Relaxed surfaces of Hg3BeTe4 (P-43m)

Miller indices refer to the conventional cell with roughly a = 6.4 Å. A slab's termination, or an adsorbate's site, needn't be the most stable one. Unless it was free, the lattice is the bulk crystal's, which may come from another functional.

A (110) slab (3 Be, 9 Hg and 12 Te atoms), relaxed in r2SCAN+rVV10:
24
Lattice="6.2085 0 0 0 8.7802 0 0 0 27.4303" pbc="T T F"
Te 1.044 4.676 6.998
Hg 3.027 3.162 7.738
Te 4.438 6.238 8.889
Te 5.089 2.124 9.098
Be 6.132 4.395 9.092
Hg 6.136 7.94 9.959
Hg 3.365 2.45 11.243
Te 1.373 4.409 11.212
Hg 3.245 6.537 11.45
Te 1.587 0.105 11.798
Te 4.692 1.887 13.715
Hg 0.173 4.117 13.715
Te 4.918 6.636 13.715
Be 0.036 8.719 13.715
Te 1.587 0.105 15.633
Hg 3.245 6.537 15.98
Hg 3.365 2.45 16.187
Te 1.373 4.409 16.218
Hg 6.136 7.94 17.472
Te 5.089 2.124 18.332
Be 6.132 4.395 18.339
Te 4.438 6.238 18.541
Hg 3.027 3.162 19.693
Te 1.044 4.676 20.432

A (110) slab (5 Be, 15 Hg and 20 Te atoms), relaxed in r2SCAN+rVV10 with the first 16 atoms held:
40
Lattice="6.2085 0 0 0 8.7802 0 0 0 34.2218" pbc="T T F"
Te 1.406 0 13.509
Hg 3.104 2.195 13.715
Hg 3.104 6.585 13.715
Te 1.406 4.39 13.922
Hg 0 0 15.91
Te 4.802 2.401 15.91
Be 0 4.39 15.91
Te 4.802 6.379 15.91
Te 1.406 4.39 17.899
Hg 3.104 2.195 18.105
Hg 3.104 6.585 18.105
Te 1.406 0 18.312
Be 0 0 20.3
Te 4.802 1.989 20.3
Hg 0 4.39 20.3
Te 4.802 6.792 20.3
Te 4.705 2.45 6.673
Te 4.705 6.33 6.673
Hg 5.744 0 7.458
Be 5.824 4.39 7.545
Hg 3.185 2.18 9.009
Hg 3.185 6.601 9.009
Te 1.415 4.39 9.096
Te 1.441 0 9.481
Te 4.744 1.985 11.408
Te 4.744 6.795 11.408
Be 6.207 0 11.488
Hg 6.164 4.39 11.53
Te 1.276 0 22.435
Hg 3.074 2.122 22.498
Hg 3.074 6.659 22.498
Te 1.417 4.39 22.766
Te 4.817 2.358 24.728
Te 4.817 6.422 24.728
Be 6.203 4.39 24.811
Hg 0.125 0 25.152
Hg 2.709 2.295 26.465
Hg 2.709 6.485 26.465
Te 1.014 4.39 27.011
Te 1.58 0 27.508
